Relaxed structures from a DFT study of these cases:
- an O vacancy near the interface of amorphous Al2O3 on bixbyite In2O3(001)
- an O vacancy with added 2 H near the interface of amorphous Al2O3 on bixbyite In2O3(001)

They can include metastable forms and reference structures, such as a clean host or a free molecule. Learned potentials proposed many of the starting structures, and made any amorphous part.

A periodic cell (Al44H2In48O137), relaxed in r2SCAN:
231
Lattice="10.1571 0 0 0 10.1571 0 0 0 26.5713" pbc="T T T"
O 6.489 4.034 0.127
O 1.96 4.525 0.254
O 3.88 9.478 0.35
In 2.677 7.773 0.945
In 7.874 2.697 1.115
In 0.086 4.965 1.076
In 7.601 7.759 1.138
In 0.212 9.837 1.06
In 5.29 0.579 1.248
In 2.704 2.798 1.228
In 5.344 5.439 1.254
O 9.312 1.244 2.09
O 1.197 6.443 2.135
O 6.308 9.101 2.131
O 4.197 4.04 2.228
O 4.003 6.798 2.331
O 1.717 9.173 2.406
O 3.656 1.345 2.542
O 8.735 4.139 2.478
O 6.789 6.345 2.521
O 9.071 8.664 2.465
O 6.501 1.746 2.623
O 1.364 3.641 2.671
In 7.822 0.124 3.32
In 2.651 5.25 3.311
In 0.475 7.765 3.645
In 9.97 2.679 3.676
In 5.513 7.765 3.664
In 4.908 2.68 3.761
In 2.655 0.159 3.985
In 7.783 5.227 4.055
O 1.339 1.706 4.825
O 6.433 3.683 4.822
O 9.097 6.813 4.796
O 3.994 8.727 4.751
O 8.734 1.273 4.863
O 3.646 4.141 4.903
O 1.722 6.359 4.875
O 6.782 9.194 4.852
O 6.308 6.44 5.232
O 1.241 9.114 5.203
O 4.088 1.337 5.276
O 9.197 4.032 5.255
In 0.142 0.497 6.218
In 2.672 2.706 6.222
In 7.765 2.695 6.223
In 5.208 4.902 6.238
In 0.147 5.588 6.213
In 2.663 7.781 6.21
In 7.742 7.779 6.207
In 5.216 9.964 6.205
O 6.325 1.361 7.176
O 1.252 4.049 7.199
O 4.087 6.443 7.191
O 9.17 9.12 7.167
O 8.719 6.357 7.546
O 3.628 9.208 7.541
O 1.701 1.282 7.574
O 9.099 1.728 7.637
O 6.785 4.12 7.551
O 1.325 6.819 7.635
O 6.396 8.75 7.624
O 4.01 3.667 7.669
In 7.737 0.167 8.399
In 2.666 5.247 8.425
In 9.941 7.785 8.746
In 0.479 2.705 8.758
In 5.553 2.693 8.768
In 4.845 7.796 8.752
In 2.656 0.165 9.102
In 7.759 5.234 9.082
O 6.399 6.808 9.817
O 6.767 1.272 9.947
O 3.995 1.729 9.912
O 9.095 3.657 9.872
O 1.312 8.757 9.876
O 8.714 9.212 9.921
O 1.69 4.139 9.975
O 3.608 6.389 9.955
O 1.225 1.369 10.344
O 6.352 4.048 10.295
O 9.185 6.432 10.318
O 4.062 9.148 10.325
In 7.723 7.784 11.245
In 5.158 0.529 11.333
In 2.657 2.7 11.325
In 7.752 2.698 11.284
In 0.116 4.879 11.305
In 5.223 5.584 11.252
In 2.65 7.821 11.306
In 0.089 10.004 11.295
O 4.122 4.033 12.165
O 6.299 9.126 12.177
O 9.145 1.369 12.376
O 1.207 6.43 12.361
O 8.713 4.115 12.635
O 6.79 6.358 12.578
O 9.06 8.764 12.643
O 1.619 9.201 12.638
O 6.392 1.787 12.665
O 1.32 3.653 12.743
O 4.004 6.832 12.66
O 3.575 1.36 12.801
In 7.647 0.107 13.426
In 2.711 5.248 13.386
In 5.519 7.713 13.827
In 0.372 7.756 13.807
In 4.894 2.705 13.882
In 9.946 2.737 13.913
H 4.121 9.194 13.965
In 7.858 5.314 14.147
In 2.564 0.083 14.235
O 3.797 4.217 14.817
O 8.871 7.018 14.871
O 6.859 8.939 14.889
O 1.019 1.42 15.055
O 6.695 3.502 15.111
O 8.62 1.082 15.207
O 6.087 6.116 15.218
O 2.204 6.313 15.249
O 5.691 1.148 15.276
O 9.349 4.215 15.318
O 1.144 8.92 15.43
Al 7.169 1.914 15.821
Al 7.942 8.092 15.952
Al 10.128 0.176 16.081
O 3.267 1.102 16.209
Al 6.032 4.718 16.248
H 4.053 8.708 16.176
Al 4.696 0.058 16.274
Al 3.072 4.941 16.29
O 1.603 3.888 16.407
Al 1.887 2.102 16.701
Al 0.07 4.81 16.712
Al 1.757 7.349 16.667
O 9.132 9.053 16.901
O 4.638 4.085 17.122
O 0.171 6.539 17.179
O 7.461 4.897 17.384
O 7.03 7.624 17.373
O 0.615 1.089 17.518
O 7.325 2.065 17.581
O 2.894 6.135 17.652
O 5.625 9.969 17.707
O 1.486 8.534 18.027
O 9.78 3.965 18.307
Al 9.892 8.12 18.338
O 2.467 2.776 18.447
Al 8.017 3.5 18.402
Al 7.572 6.335 18.406
Al 4.184 3.217 18.576
Al 5.866 8.333 18.63
Al 6.577 0.844 18.793
O 4.162 8.024 19.048
Al 0.77 0.707 19.257
Al 1.11 3.592 19.348
O 5.046 1.858 19.423
Al 3.402 6.25 19.404
O 6.215 6.611 19.431
O 8.91 6.945 19.433
Al 2.603 8.729 19.375
O 9.764 9.528 19.603
O 6.96 3.924 19.728
O 4.305 4.585 19.662
O 6.864 9.412 19.661
O 2.474 0.287 19.765
O 7.768 1.467 20.084
O 0.314 2.194 20.151
O 1.901 4.855 20.282
O 2.102 7.316 20.292
Al 5.956 5.32 20.613
Al 8.287 9.815 20.69
Al 3.949 1.028 20.787
Al 6.491 2.585 20.932
O 4.293 6.269 21.232
Al 8.584 6.773 21.248
Al 3.688 4.258 21.425
Al 9.254 2.266 21.534
O 3.111 2.489 21.519
Al 1.672 6.168 21.641
O 5.552 1.228 21.748
O 5.454 3.953 21.795
O 7.321 5.68 21.75
O 7.944 8.358 21.819
O 3.747 9.506 21.778
O 9.202 0.539 22.025
O 10.064 6.11 21.998
O 7.764 2.954 22.123
Al 4.002 7.731 22.203
O 0.152 3.387 22.487
O 2.507 4.686 22.72
Al 1.829 2.861 22.813
O 2.407 7.364 22.859
O 1.511 0.982 22.954
Al 6.95 4.238 23.099
Al 2.951 0.006 23.21
Al 6.968 8.288 23.347
Al 0.026 0.086 23.413
Al 9.964 4.949 23.399
Al 5.752 1.188 23.49
O 5.238 7.746 23.492
O 0.12 8.579 23.959
O 6.924 10.02 23.981
O 4.13 0.92 24.134
O 6.176 2.735 24.174
O 8.444 4.669 24.18
O 6.133 5.395 24.177
O 7.962 7.37 24.449
Al 1.764 7.713 24.537
O 1.656 3.159 24.596
O 0.854 5.887 24.561
O 2.504 9.36 24.662
O 9.505 1.06 24.791
Al 4.842 6.368 24.892
Al 2.335 4.878 25.134
O 4.118 4.594 25.312
Al 7.5 5.791 25.273
Al 7.94 0.353 25.38
O 3.144 6.82 25.44
Al 9.464 7.767 25.397
Al 0.477 2.261 25.577
Al 5.277 3.28 25.579
Al 3.24 0.48 25.755
O 6.028 6.743 26.293
O 0.888 8.078 26.327
O 8.623 9.147 26.31
O 4.231 2.017 26.437
O 1.604 1.181 26.529
O 6.953 1.173 26.52
O 9.595 3.229 26.562
O 8.8 6.34 26.553

A periodic cell (Al44H2In48O137, charge +2), relaxed in r2SCAN:
231
Lattice="10.1571 0 0 0 10.1571 0 0 0 26.5713" pbc="T T T"
O 6.512 4.06 0.102
O 1.967 4.535 0.28
O 3.883 9.48 0.34
In 2.684 7.778 0.942
In 7.882 2.712 1.104
In 0.085 4.983 1.061
In 7.599 7.764 1.135
In 0.216 9.835 1.054
In 5.295 0.58 1.238
In 2.71 2.796 1.225
In 5.341 5.443 1.239
O 9.322 1.25 2.083
O 1.205 6.445 2.134
O 6.313 9.107 2.134
O 4.214 4.039 2.223
O 4.011 6.801 2.333
O 1.727 9.175 2.407
O 3.676 1.347 2.541
O 8.757 4.142 2.472
O 6.794 6.341 2.516
O 9.079 8.666 2.462
O 6.518 1.751 2.617
O 1.392 3.635 2.686
In 7.837 0.131 3.301
In 2.667 5.251 3.291
In 0.494 7.772 3.63
In 5.529 7.76 3.649
In 4.934 2.685 3.742
In 9.992 2.673 3.655
In 2.681 0.158 3.969
In 7.807 5.228 4.035
O 1.367 1.704 4.825
O 6.462 3.68 4.822
O 9.129 6.809 4.79
O 4.028 8.732 4.755
O 6.814 9.197 4.848
O 8.762 1.265 4.862
O 3.676 4.15 4.904
O 1.755 6.359 4.871
O 9.227 4.03 5.249
O 6.34 6.444 5.233
O 1.276 9.109 5.206
O 4.125 1.34 5.273
In 0.18 0.498 6.192
In 2.711 2.707 6.192
In 7.804 2.692 6.197
In 5.245 4.898 6.212
In 0.189 5.581 6.178
In 2.701 7.779 6.184
In 7.782 7.781 6.175
In 5.259 9.969 6.175
O 6.366 1.357 7.185
O 1.292 4.049 7.193
O 4.132 6.437 7.193
O 9.216 9.121 7.165
O 6.826 4.115 7.549
O 8.771 6.364 7.537
O 3.682 9.203 7.544
O 1.752 1.283 7.576
O 9.14 1.728 7.638
O 1.382 6.814 7.633
O 6.452 8.752 7.617
O 4.049 3.655 7.677
In 7.791 0.162 8.365
In 2.711 5.241 8.387
In 0.536 2.702 8.721
In 5.608 2.688 8.737
In 4.904 7.795 8.704
In 9.998 7.786 8.699
In 7.824 5.228 9.04
In 2.729 0.172 9.075
O 6.456 6.816 9.813
O 9.166 3.663 9.861
O 1.37 8.761 9.863
O 8.765 9.216 9.924
O 6.843 1.249 9.961
O 4.072 1.729 9.953
O 1.758 4.141 9.973
O 3.662 6.379 9.956
O 1.304 1.371 10.346
O 6.42 4.03 10.287
O 9.255 6.434 10.305
O 4.149 9.141 10.33
In 7.845 2.7 11.245
In 5.269 5.567 11.162
In 7.809 7.769 11.2
In 0.166 9.996 11.243
In 5.259 0.512 11.296
In 2.712 2.702 11.297
In 0.189 4.885 11.268
In 2.707 7.812 11.251
O 4.168 4.064 12.154
O 6.351 9.099 12.299
O 9.274 1.379 12.375
O 1.256 6.44 12.369
O 6.885 6.267 12.511
O 8.818 4.099 12.633
O 9.117 8.779 12.634
O 1.726 9.184 12.617
O 6.486 1.786 12.654
O 1.414 3.659 12.738
O 4.049 6.893 12.694
O 3.67 1.314 12.888
In 7.784 0.146 13.372
In 2.741 5.295 13.4
In 5.708 7.547 13.71
In 4.97 2.833 13.76
In 0.426 7.764 13.816
In 10.071 2.756 13.905
In 7.923 5.256 14.134
In 2.489 0.145 14.188
O 3.757 4.213 14.818
O 8.823 7.061 14.775
O 6.743 8.966 15.027
O 6.657 3.613 15.052
H 4.019 9.333 15.085
O 8.658 1.109 15.167
O 1.194 1.534 15.181
O 6.158 6.172 15.23
O 5.716 1.309 15.258
O 2.217 6.414 15.296
O 1.058 9.103 15.319
O 9.268 4.077 15.365
Al 7.256 2.078 15.759
Al 5.447 9.879 15.859
Al 7.972 8.021 15.995
Al 10.128 0.207 16.117
H 4.201 1.909 16.173
Al 6.043 4.79 16.298
Al 3.054 4.946 16.314
O 1.518 3.982 16.417
Al 10.077 4.732 16.788
Al 1.625 7.137 16.839
O 3.544 1.822 16.873
Al 1.801 2.264 16.874
O 9.1 9.074 16.891
O 4.616 4.244 17.145
O 10.144 6.475 17.144
O 7.487 4.84 17.398
O 7.066 7.551 17.399
O 7.238 2.047 17.511
O 5.602 9.8 17.546
O 0.585 1.102 17.56
O 2.75 6.048 17.733
O 1.393 8.466 18.013
O 9.686 3.919 18.381
Al 9.784 8.205 18.408
Al 4.042 3.109 18.462
Al 7.939 3.38 18.492
Al 7.597 6.262 18.461
O 2.253 2.886 18.583
Al 6.426 0.802 18.72
Al 5.828 8.231 18.654
O 4.094 7.98 18.946
Al 0.718 0.764 19.331
O 4.94 1.772 19.362
O 6.184 6.568 19.409
Al 2.561 8.71 19.357
Al 0.973 3.659 19.501
Al 3.29 6.159 19.477
O 8.891 6.97 19.477
O 6.75 9.41 19.631
O 9.678 9.591 19.608
O 2.407 0.27 19.747
O 6.863 3.932 19.724
O 4.196 4.481 19.66
O 7.65 1.485 19.957
O 0.221 2.216 20.249
O 1.807 4.936 20.337
O 2.07 7.349 20.333
Al 5.895 5.306 20.619
Al 8.174 9.867 20.685
Al 3.917 1.004 20.786
Al 6.46 2.579 20.923
O 4.266 6.267 21.191
Al 8.543 6.798 21.303
Al 3.669 4.193 21.437
O 3.073 2.45 21.537
O 5.538 1.22 21.73
Al 9.275 2.289 21.688
O 7.28 5.681 21.734
Al 1.631 6.196 21.703
O 5.424 3.94 21.804
O 7.868 8.389 21.807
O 3.711 9.503 21.761
O 9.116 0.549 22.041
O 10.021 6.132 22.049
O 7.745 2.968 22.092
Al 3.978 7.726 22.195
O 0.159 3.412 22.58
O 2.52 4.666 22.737
O 1.456 0.97 22.939
Al 1.841 2.856 22.872
O 2.398 7.362 22.888
Al 6.915 4.244 23.1
Al 2.908 0.001 23.202
Al 10.139 0.067 23.413
Al 6.925 8.302 23.364
Al 5.717 1.191 23.484
Al 9.931 4.975 23.454
O 5.203 7.753 23.485
O 0.099 8.564 23.953
O 6.888 10.03 23.992
O 4.089 0.933 24.109
O 6.156 2.739 24.158
O 8.403 4.666 24.187
O 6.102 5.409 24.165
O 7.939 7.369 24.438
O 1.698 3.128 24.643
O 0.858 5.871 24.583
Al 1.75 7.719 24.568
O 2.478 9.369 24.665
O 9.488 1.062 24.787
Al 4.823 6.38 24.898
Al 2.342 4.869 25.161
Al 7.464 5.788 25.284
Al 7.919 0.364 25.382
O 4.123 4.606 25.352
Al 9.434 7.774 25.398
O 3.134 6.829 25.459
Al 0.476 2.246 25.589
Al 5.281 3.283 25.582
Al 3.231 0.484 25.751
O 6.019 6.758 26.29
O 0.871 8.077 26.327
O 8.604 9.156 26.307
O 4.231 2.017 26.43
O 1.596 1.168 26.546
O 6.942 1.198 26.516
O 8.787 6.346 26.546
O 9.601 3.24 26.553

A periodic cell (Al44H2In48O137, charge +2), relaxed in r2SCAN:
231
Lattice="10.1571 0 0 0 10.1571 0 0 0 26.5713" pbc="T T T"
O 6.503 4.061 0.1
O 1.966 4.529 0.285
O 3.882 9.484 0.339
In 2.682 7.782 0.949
In 7.879 2.712 1.105
In 0.083 4.98 1.074
In 7.602 7.768 1.141
In 0.215 9.84 1.058
In 5.295 0.581 1.239
In 2.708 2.792 1.235
In 5.348 5.444 1.254
O 9.318 1.253 2.083
O 1.204 6.448 2.136
O 6.311 9.108 2.134
O 4.211 4.039 2.225
O 4.01 6.802 2.336
O 1.724 9.179 2.407
O 3.673 1.345 2.542
O 8.749 4.142 2.475
O 6.797 6.346 2.522
O 9.078 8.67 2.464
O 6.514 1.753 2.615
O 1.384 3.638 2.688
In 7.832 0.132 3.306
In 2.665 5.252 3.298
In 0.489 7.772 3.636
In 4.93 2.683 3.749
In 9.986 2.675 3.663
In 5.527 7.763 3.656
In 2.676 0.158 3.976
In 7.802 5.228 4.045
O 1.36 1.703 4.827
O 6.456 3.679 4.824
O 9.123 6.81 4.792
O 4.021 8.73 4.759
O 8.755 1.266 4.864
O 3.67 4.147 4.905
O 1.748 6.359 4.875
O 6.808 9.197 4.85
O 6.332 6.443 5.236
O 1.269 9.109 5.208
O 4.117 1.339 5.276
O 9.22 4.029 5.253
In 0.171 0.496 6.199
In 2.7 2.708 6.198
In 7.795 2.691 6.204
In 5.236 4.897 6.218
In 0.18 5.582 6.188
In 2.692 7.777 6.193
In 7.774 7.78 6.182
In 5.25 9.966 6.184
O 6.357 1.354 7.186
O 1.283 4.049 7.198
O 4.121 6.436 7.201
O 9.207 9.119 7.17
O 6.813 4.112 7.549
O 8.76 6.363 7.539
O 3.672 9.2 7.548
O 1.741 1.281 7.578
O 9.13 1.725 7.641
O 1.37 6.815 7.641
O 6.441 8.748 7.622
O 4.037 3.655 7.677
In 7.78 0.159 8.375
In 2.702 5.241 8.401
In 0.524 2.699 8.728
In 5.589 2.683 8.739
In 4.893 7.791 8.718
In 9.985 7.785 8.713
In 7.805 5.23 9.042
In 2.718 0.17 9.079
O 6.44 6.81 9.822
O 9.148 3.664 9.857
O 1.363 8.757 9.878
O 8.755 9.214 9.931
O 6.817 1.244 9.961
O 4.054 1.726 9.956
O 1.747 4.132 9.976
O 3.651 6.377 9.97
O 1.294 1.366 10.349
O 6.395 4.034 10.281
O 9.235 6.431 10.306
O 4.133 9.142 10.333
In 7.808 2.704 11.233
In 5.253 5.561 11.187
In 7.789 7.764 11.209
In 5.231 0.512 11.314
In 2.699 2.693 11.312
In 0.175 4.884 11.261
In 2.703 7.822 11.275
In 0.174 9.985 11.256
O 4.161 4.04 12.175
O 9.248 1.385 12.331
O 1.259 6.436 12.341
O 6.326 9.094 12.296
O 6.855 6.287 12.533
O 8.78 4.101 12.617
O 9.13 8.759 12.625
O 6.457 1.786 12.658
O 1.39 3.659 12.743
O 4.038 6.891 12.707
O 1.727 9.193 12.674
O 3.639 1.3 12.902
In 7.794 0.146 13.309
In 2.735 5.278 13.385
In 4.921 2.76 13.819
In 5.667 7.562 13.756
In 0.442 7.742 13.81
In 10.01 2.759 13.873
In 7.885 5.241 14.129
In 2.475 0.162 14.286
O 3.807 4.263 14.824
O 8.864 6.999 14.785
O 6.954 8.889 14.925
O 0.979 1.465 15.105
O 6.607 3.477 15.091
H 4.026 9.228 15.136
O 5.8 1.02 15.248
O 8.601 1.018 15.17
O 6.146 6.099 15.216
O 9.238 4.088 15.346
O 2.149 6.36 15.256
H 6.47 9.684 15.265
O 1.073 8.992 15.416
Al 7.214 1.939 15.784
Al 8.049 7.957 16.021
Al 10.083 0.171 16.104
Al 4.6 0.284 16.274
O 3.24 1.299 16.274
Al 5.992 4.701 16.267
Al 3.014 4.915 16.298
O 1.513 3.91 16.364
Al 10.098 4.731 16.737
Al 1.78 2.163 16.768
Al 1.609 7.205 16.759
O 9.104 9.04 16.939
O 4.58 4.095 17.139
O 10.154 6.472 17.143
O 7.432 4.83 17.388
O 7.027 7.55 17.367
O 0.552 1.081 17.548
O 7.237 2.013 17.539
O 5.49 9.841 17.604
O 2.76 6.062 17.678
O 1.403 8.456 18.04
O 9.701 3.901 18.325
Al 7.94 3.403 18.446
Al 7.565 6.266 18.436
Al 9.805 8.167 18.43
O 2.36 2.827 18.456
Al 4.099 3.206 18.589
Al 5.806 8.236 18.625
Al 6.445 0.791 18.748
O 4.077 7.96 18.96
Al 0.709 0.728 19.305
O 4.92 1.773 19.332
Al 1.029 3.619 19.4
O 6.171 6.572 19.405
Al 2.553 8.708 19.382
Al 3.265 6.184 19.451
O 8.873 6.945 19.464
O 6.781 9.382 19.597
O 9.692 9.557 19.628
O 2.41 0.272 19.743
O 6.867 3.909 19.716
O 4.226 4.551 19.693
O 7.652 1.452 20.004
O 0.26 2.21 20.201
O 1.811 4.924 20.253
O 2.055 7.339 20.338
Al 5.907 5.326 20.63
Al 8.186 9.848 20.689
Al 3.906 1.011 20.784
Al 6.491 2.582 20.944
O 4.267 6.274 21.225
Al 8.55 6.791 21.293
O 3.084 2.482 21.512
Al 3.697 4.231 21.47
Al 9.289 2.286 21.643
O 5.527 1.233 21.72
O 7.291 5.678 21.734
Al 1.633 6.177 21.689
O 5.443 3.946 21.809
O 7.869 8.381 21.807
O 3.71 9.505 21.758
O 9.141 0.549 22.028
O 10.027 6.123 22.038
O 7.767 2.969 22.102
Al 3.976 7.729 22.217
O 0.159 3.41 22.55
O 2.489 4.684 22.697
Al 1.834 2.863 22.849
O 1.471 0.98 22.929
O 2.39 7.363 22.886
Al 6.933 4.244 23.111
Al 2.913 0.002 23.204
Al 10.149 0.077 23.41
Al 9.941 4.968 23.447
Al 6.93 8.303 23.368
Al 5.72 1.193 23.48
O 5.206 7.762 23.5
O 0.099 8.574 23.954
O 6.896 10.037 23.981
O 4.093 0.936 24.106
O 6.158 2.742 24.154
O 8.414 4.669 24.191
O 6.112 5.414 24.165
O 7.942 7.373 24.442
O 1.686 3.148 24.622
O 0.858 5.874 24.581
Al 1.748 7.721 24.567
O 2.48 9.371 24.665
O 9.493 1.071 24.781
Al 4.826 6.377 24.903
Al 2.334 4.881 25.177
O 4.114 4.602 25.316
Al 7.47 5.792 25.29
Al 7.924 0.371 25.378
Al 9.436 7.782 25.401
O 3.132 6.826 25.462
Al 0.478 2.259 25.585
Al 5.276 3.285 25.578
Al 3.231 0.489 25.752
O 6.018 6.753 26.294
O 0.873 8.082 26.326
O 8.605 9.164 26.306
O 4.228 2.02 26.427
O 1.598 1.178 26.537
O 6.94 1.202 26.509
O 8.789 6.351 26.549
O 9.599 3.245 26.553

A periodic cell (Al44H2In48O137), relaxed in r2SCAN:
231
Lattice="10.1571 0 0 0 10.1571 0 0 0 26.5713" pbc="T T T"
O 6.508 4.071 0.075
O 1.957 4.509 0.262
O 3.885 9.477 0.32
In 2.678 7.779 0.953
In 7.876 2.709 1.104
In 0.088 4.966 1.088
In 7.611 7.765 1.146
In 0.213 9.839 1.06
In 5.291 0.576 1.238
In 2.708 2.79 1.239
In 5.358 5.446 1.263
O 9.315 1.255 2.062
O 1.211 6.451 2.118
O 6.313 9.105 2.117
O 4.214 4.032 2.205
O 4.015 6.799 2.322
O 9.085 8.671 2.448
O 1.729 9.179 2.387
O 3.67 1.341 2.525
O 8.741 4.142 2.46
O 6.806 6.345 2.51
O 6.512 1.753 2.595
O 1.371 3.65 2.667
In 7.832 0.132 3.311
In 2.67 5.253 3.308
In 0.491 7.769 3.64
In 9.986 2.676 3.67
In 5.529 7.765 3.665
In 4.931 2.682 3.752
In 2.677 0.158 3.979
In 7.803 5.228 4.051
O 4.013 8.732 4.741
O 8.757 1.269 4.849
O 1.364 1.706 4.808
O 6.459 3.679 4.808
O 9.119 6.812 4.776
O 6.804 9.196 4.836
O 3.672 4.144 4.887
O 1.743 6.362 4.862
O 9.224 4.03 5.237
O 6.332 6.441 5.22
O 1.264 9.112 5.189
O 4.117 1.339 5.258
In 0.173 0.496 6.205
In 2.701 2.706 6.205
In 7.793 2.694 6.21
In 5.236 4.901 6.224
In 0.177 5.583 6.197
In 2.691 7.782 6.197
In 7.775 7.781 6.189
In 5.247 9.971 6.192
O 6.356 1.357 7.179
O 1.283 4.049 7.19
O 4.119 6.44 7.185
O 9.208 9.119 7.165
O 6.811 4.117 7.539
O 8.761 6.361 7.527
O 3.667 9.207 7.536
O 1.739 1.279 7.565
O 9.128 1.727 7.626
O 1.369 6.821 7.632
O 6.44 8.749 7.609
O 4.036 3.656 7.664
In 7.78 0.16 8.384
In 2.699 5.242 8.407
In 0.518 2.7 8.732
In 5.584 2.682 8.745
In 4.892 7.794 8.718
In 9.99 7.791 8.722
In 7.807 5.229 9.044
In 2.712 0.17 9.083
O 6.446 6.81 9.814
O 9.144 3.665 9.857
O 1.359 8.766 9.896
O 8.758 9.222 9.94
O 6.814 1.242 9.964
O 4.048 1.725 9.955
O 1.744 4.133 9.98
O 3.647 6.382 9.961
O 1.279 1.37 10.346
O 6.397 4.024 10.282
O 9.235 6.439 10.301
O 4.134 9.137 10.329
In 7.818 2.693 11.241
In 5.252 5.559 11.167
In 7.791 7.77 11.209
In 5.233 0.504 11.312
In 2.689 2.683 11.314
In 0.175 4.896 11.261
In 2.697 7.828 11.282
In 0.164 9.999 11.28
O 4.152 4.046 12.166
O 6.326 9.084 12.312
O 9.237 1.378 12.378
O 1.244 6.445 12.358
O 6.863 6.266 12.533
O 8.793 4.107 12.626
O 6.468 1.778 12.679
O 4.033 6.881 12.696
O 9.11 8.768 12.663
O 1.725 9.207 12.723
O 1.409 3.655 12.771
O 3.652 1.306 12.919
In 7.76 0.131 13.369
In 2.736 5.284 13.373
In 5.67 7.545 13.727
In 4.949 2.811 13.766
In 0.432 7.759 13.819
In 10.013 2.764 13.868
In 7.913 5.27 14.132
In 2.514 0.185 14.312
O 3.857 4.322 14.837
O 8.834 7.052 14.826
O 6.733 8.945 15.049
O 0.952 1.446 15.146
O 6.668 3.563 15.069
H 4.097 9.109 15.094
O 8.56 1.016 15.223
O 5.658 1.279 15.324
O 6.151 6.162 15.266
O 2.147 6.36 15.264
O 9.281 4.125 15.362
O 1.129 8.957 15.492
Al 7.203 2.013 15.779
Al 5.406 9.819 15.863
Al 7.942 8.012 15.998
Al 10.072 0.164 16.12
O 3.214 1.308 16.226
H 4.106 1.685 16.163
Al 5.975 4.728 16.244
Al 3.019 4.965 16.287
O 1.538 3.935 16.397
Al 10.129 4.778 16.743
Al 1.623 7.3 16.713
Al 1.746 2.183 16.77
O 9.079 9.034 16.93
O 4.588 4.066 17.14
O 0.042 6.508 17.183
O 7.414 4.845 17.397
O 7.029 7.564 17.415
O 7.245 2.036 17.545
O 0.551 1.077 17.567
O 5.577 9.803 17.568
O 2.803 6.121 17.666
O 1.401 8.487 18.069
O 9.707 3.921 18.326
Al 7.941 3.428 18.431
Al 7.554 6.264 18.446
Al 9.803 8.132 18.398
O 2.365 2.811 18.465
Al 4.101 3.201 18.592
Al 6.444 0.794 18.721
Al 5.817 8.243 18.66
O 4.093 7.986 19.003
Al 0.697 0.702 19.31
O 4.924 1.766 19.335
Al 1.028 3.609 19.393
Al 3.275 6.196 19.439
O 6.17 6.573 19.433
Al 2.556 8.716 19.39
O 8.868 6.928 19.472
O 6.737 9.405 19.648
O 9.67 9.536 19.622
O 6.874 3.905 19.723
O 4.227 4.552 19.689
O 2.4 0.273 19.773
O 7.658 1.446 20.007
O 0.256 2.199 20.193
O 1.809 4.92 20.242
O 2.066 7.335 20.342
Al 5.91 5.313 20.636
Al 8.177 9.841 20.687
Al 3.905 1.007 20.78
Al 6.486 2.569 20.935
O 4.264 6.257 21.236
Al 8.547 6.781 21.291
O 3.082 2.483 21.506
Al 3.693 4.235 21.462
Al 9.273 2.275 21.621
O 5.52 1.23 21.722
O 7.294 5.664 21.739
Al 1.631 6.17 21.681
O 5.438 3.936 21.805
O 7.869 8.369 21.808
O 3.712 9.498 21.761
O 9.138 0.541 22.022
O 10.025 6.115 22.032
O 7.757 2.954 22.103
Al 3.969 7.722 22.212
O 0.146 3.402 22.528
O 2.476 4.68 22.683
Al 1.822 2.857 22.831
O 1.468 0.972 22.915
O 2.383 7.359 22.882
Al 6.93 4.233 23.109
Al 2.909 10.153 23.199
Al 10.147 0.073 23.405
Al 9.935 4.957 23.44
Al 6.927 8.293 23.366
Al 5.717 1.187 23.478
O 5.203 7.757 23.492
O 0.091 8.568 23.941
O 6.894 10.03 23.973
O 4.09 0.93 24.099
O 6.153 2.737 24.148
O 8.409 4.658 24.185
O 6.11 5.409 24.153
O 7.939 7.359 24.433
O 1.672 3.143 24.599
O 0.853 5.865 24.565
Al 1.742 7.715 24.567
O 2.474 9.368 24.656
O 9.491 1.07 24.769
Al 4.82 6.362 24.898
Al 2.328 4.875 25.162
O 4.106 4.587 25.279
Al 7.46 5.777 25.296
Al 7.923 0.369 25.372
O 3.127 6.814 25.447
Al 9.43 7.773 25.395
Al 0.475 2.259 25.58
Al 5.272 3.281 25.573
Al 3.227 0.488 25.748
O 6.009 6.744 26.279
O 0.87 8.07 26.304
O 8.602 9.159 26.29
O 4.225 2.018 26.413
O 1.598 1.175 26.518
O 6.932 1.208 26.488
O 9.591 3.246 26.535
O 8.786 6.346 26.54
